Relaxed structures: Pnma SrZrO3(010) on P4/nmm LaSF(001)

1 cell of SrZrO3(010) on 2 of LaSF(001), with [100] along [110]; the film is strained by −1.2% and −2.0% in the plane and +1.2% along its normal. The learned potential PET-MAD placed the film on the substrate, for up to three pairs of terminations. DFT then relaxed up to 6 Å on each side of the interface, with the rest of the substrate held and the rest of the film rigid, and the same atoms of each slab alone.

The interface (12 F, 12 La, 30 O, 12 S, 10 Sr and 10 Zr atoms), relaxed in r2SCAN+rVV10:
86
Lattice="4.0386 4.0386 0 -4.0386 4.0386 0 0 0 53.76" pbc="T T F"
S -2.017 4.04 6.903
S 2.022 4.04 6.903
La 0.004 2.014 7.798
La 0.004 6.053 7.798
F -4.033 4.034 9.416
F 0.006 4.034 9.416
F -2.017 6.054 9.414
F 2.022 6.054 9.414
La -2.017 4.037 11.02
La 2.022 4.037 11.02
S 0 2.019 11.843
S 0 6.058 11.843
S -2.019 4.039 13.949
S 2.019 4.039 13.949
La 0 2.019 14.771
La 0 6.058 14.771
F 0 0 16.362
F -2.019 2.019 16.362
F 2.019 2.019 16.362
F 0 4.039 16.362
La -2.019 4.039 17.954
La 2.019 4.039 17.954
S 0 2.019 18.776
S 0 6.058 18.776
S -2.019 4.039 20.881
S 2.019 4.039 20.881
La 0.009 2.014 21.704
La 0.004 6.06 21.707
F 4.006 4.035 23.207
F -1.992 2.034 23.335
F -2.006 6.064 23.276
F -0.013 4.026 23.387
La 2.083 4.028 24.657
La -1.781 3.974 25.386
S 0.006 6.194 25.634
S 0.119 1.833 25.656
O -0.949 3.958 27.632
O 1.653 5.543 28.213
Zr -0.382 1.98 28.269
Zr -0.327 5.971 28.274
O 1.636 2.168 28.621
O 3.887 3.944 28.569
Sr -2.341 4.114 30.239
O -0.633 2.287 30.285
Sr 1.807 4.033 30.281
O -0.204 5.548 30.285
O -0.055 8 32.002
O 1.65 2.274 32.095
Zr -0.37 1.953 32.362
Zr -0.377 5.969 32.363
O 1.649 5.643 32.641
O -0.704 3.962 32.715
O -0.036 1.729 34.426
Sr -2.491 3.824 34.425
Sr 1.504 3.867 34.425
O -0.57 6.33 34.426
O -0.729 3.965 36.197
O 1.646 5.624 36.209
Zr -0.372 1.945 36.5
Zr -0.374 5.984 36.501
O 1.646 2.306 36.794
O -0.02 8.004 36.805
O -0.709 2.16 38.577
Sr -2.295 4.098 38.576
Sr 1.788 4.062 38.576
O -0.176 5.639 38.577
O -0.017 8.003 40.349
O 1.648 2.307 40.36
Zr -0.372 1.946 40.651
Zr -0.373 5.984 40.651
O 1.647 5.626 40.946
O -0.726 3.965 40.96
O -0.047 1.752 42.715
Sr -2.505 3.833 42.707
Sr 1.517 3.853 42.705
O -0.559 6.315 42.715
O -0.832 3.958 44.567
O 1.639 5.525 44.569
Zr -0.359 1.94 44.831
Zr -0.378 5.996 44.831
O 1.642 2.404 45.047
O -3.953 3.958 45.05
Sr -2.183 4.021 46.743
Sr 1.711 4.171 46.741
O -0.707 2.068 46.863
O -0.251 5.65 46.863

The strained slab of Pnma SrZrO3(010) alone (30 O, 10 Sr and 10 Zr atoms), relaxed in r2SCAN+rVV10:
50
Lattice="4.0386 4.0386 0 -4.0386 4.0386 0 0 0 32" pbc="T T F"
O -0.681 3.968 6.548
O 1.634 5.69 6.569
Zr -0.417 2.015 6.881
Zr -0.321 5.953 6.882
O 1.624 2.111 7.125
O 3.815 3.958 7.119
Sr 1.781 4.016 8.761
Sr -2.358 4.113 8.757
O -0.718 2.195 8.853
O -0.148 5.646 8.853
O 1.636 2.298 10.615
O -0.037 8.009 10.604
Zr -0.389 1.944 10.935
Zr -0.39 5.985 10.936
O 1.636 5.651 11.242
O -0.719 3.97 11.252
O -0.049 1.735 12.991
Sr -2.505 3.83 12.99
Sr 1.491 3.873 12.991
O -0.583 6.336 12.991
O -0.742 3.971 14.762
O 1.633 5.63 14.774
Zr -0.385 1.951 15.066
Zr -0.387 5.989 15.066
O 1.633 2.312 15.36
O -0.033 8.009 15.371
O -0.722 2.166 17.142
Sr -2.308 4.104 17.141
Sr 1.775 4.068 17.142
O -0.189 5.645 17.142
O 1.635 2.313 18.926
O -0.03 8.009 18.915
Zr -0.385 1.952 19.217
Zr -0.386 5.989 19.217
O -0.739 3.971 19.525
O 1.634 5.632 19.512
O -0.06 1.758 21.28
Sr -2.518 3.838 21.273
Sr 1.504 3.859 21.27
O -0.572 6.321 21.28
O -0.845 3.964 23.133
O 1.626 5.531 23.134
Zr -0.372 1.946 23.397
Zr -0.391 6.002 23.396
O 1.629 2.41 23.613
O 0.073 8.003 23.615
Sr -2.196 4.027 25.309
Sr 1.698 4.177 25.307
O -0.72 2.074 25.429
O -0.264 5.656 25.428

The interface (12 F, 12 La, 30 O, 12 S, 10 Sr and 10 Zr atoms), relaxed in r2SCAN+rVV10:
86
Lattice="4.0386 4.0386 0 -4.0386 4.0386 0 0 0 53.76" pbc="T T F"
S -2.017 4.04 6.719
S 2.022 4.04 6.719
La 0.004 2.014 7.614
La 0.004 6.053 7.614
F -4.033 4.034 9.232
F 0.006 4.034 9.232
F -2.017 6.054 9.23
F 2.022 6.054 9.23
La -2.017 4.037 10.836
La 2.022 4.037 10.836
S 0 2.019 11.659
S 0 6.058 11.659
S -2.019 4.039 13.765
S 2.019 4.039 13.765
La 0 2.019 14.587
La 0 6.058 14.587
F 0 0 16.178
F -2.019 2.019 16.178
F 2.019 2.019 16.178
F 0 4.039 16.178
La -2.019 4.039 17.77
La 2.019 4.039 17.77
S 0 2.019 18.592
S 0 6.058 18.592
S -2.019 4.039 20.697
S 2.019 4.039 20.697
La -0.003 2.022 21.522
La 0.002 6.055 21.521
F 0 0 23.114
F 2.018 2.02 23.114
F -0.001 4.039 23.097
F 2.018 6.059 23.097
La -2.029 4.048 24.727
La 2.028 4.029 24.725
S -0.03 2.037 25.363
S 0.018 6.028 25.364
O 2.168 3.869 27.858
O -2.187 4.189 27.857
Sr 0.225 2.117 28.134
Sr 0.096 6.281 28.135
O -1.544 2.081 29.803
O 0.062 4.514 29.807
Zr -1.939 4.089 29.952
Zr 2.07 4.119 29.952
O 1.711 2.081 30.213
O 0.062 7.768 30.212
Sr -0.038 1.954 32.072
O -1.652 3.905 32.058
O 1.892 4.411 32.058
Sr -0.066 6.02 32.075
O 1.725 2.081 33.829
O 0.062 7.779 33.841
Zr -1.956 4.1 34.132
Zr 2.081 4.1 34.133
O -1.604 2.081 34.437
O 0.062 4.461 34.426
Sr 0.159 2.215 36.208
O 2.278 3.755 36.209
O -2.293 4.315 36.209
Sr 0.204 6.217 36.208
O -1.601 2.081 37.981
O 0.064 4.462 37.992
Zr -1.956 4.101 38.283
Zr 2.082 4.1 38.283
O 1.729 2.081 38.592
O 0.063 7.781 38.578
Sr -0.037 1.94 40.359
O -1.62 3.884 40.36
O 1.885 4.446 40.36
Sr -0.08 6.022 40.36
O 1.725 2.081 42.131
O 0.062 7.779 42.143
Zr -1.96 4.094 42.422
Zr 2.075 4.099 42.423
O -1.593 2.08 42.741
O 0.062 4.466 42.732
O 2.303 3.765 44.5
O -2.284 4.328 44.5
Sr 0.116 2.225 44.594
Sr 0.206 6.175 44.591
O -1.771 2.067 46.248
O 0.052 4.282 46.244
Zr 2.144 4.065 46.476
Zr -1.991 4.164 46.476
O 1.758 2.079 46.781
O 0.063 7.812 46.764

The strained slab of Pnma SrZrO3(010) alone (30 O, 10 Sr and 10 Zr atoms), relaxed in r2SCAN+rVV10:
50
Lattice="4.0386 4.0386 0 -4.0386 4.0386 0 0 0 32" pbc="T T F"
O 2.2 3.777 6.569
O -2.283 4.223 6.569
Sr 0.265 2.136 6.698
Sr 0.114 6.324 6.7
O -1.495 2.076 8.386
O 0.054 4.566 8.391
Zr -1.946 4.093 8.602
Zr 2.071 4.115 8.602
O 1.626 2.075 8.861
O 0.052 7.686 8.86
Sr -0.052 1.949 10.724
O -1.644 3.899 10.709
O 1.882 4.421 10.709
Sr -0.075 6.01 10.727
O 1.719 2.079 12.478
O 0.055 7.776 12.49
Zr -1.963 4.098 12.781
Zr 2.075 4.098 12.782
O -1.61 2.079 13.086
O 0.056 4.458 13.075
Sr 0.153 2.212 14.857
O 2.272 3.753 14.858
O -2.3 4.313 14.858
Sr 0.198 6.215 14.857
O -1.607 2.079 16.631
O 0.057 4.459 16.641
Zr -1.963 4.098 16.933
Zr 2.075 4.097 16.932
O 1.722 2.079 17.241
O 0.056 7.778 17.227
Sr -0.043 1.938 19.008
O -1.626 3.882 19.009
O 1.879 4.444 19.009
Sr -0.086 6.019 19.009
O 1.719 2.079 20.78
O 0.055 7.776 20.792
Zr -1.967 4.091 21.071
Zr 2.069 4.096 21.072
O -1.599 2.078 21.39
O 0.055 4.464 21.381
O 2.296 3.762 23.149
O -2.29 4.326 23.149
Sr 0.109 2.222 23.243
Sr 0.2 6.172 23.24
O -1.777 2.065 24.898
O 0.045 4.279 24.893
Zr 2.138 4.062 25.125
Zr -1.997 4.161 25.125
O 1.752 2.076 25.43
O 0.056 7.809 25.413
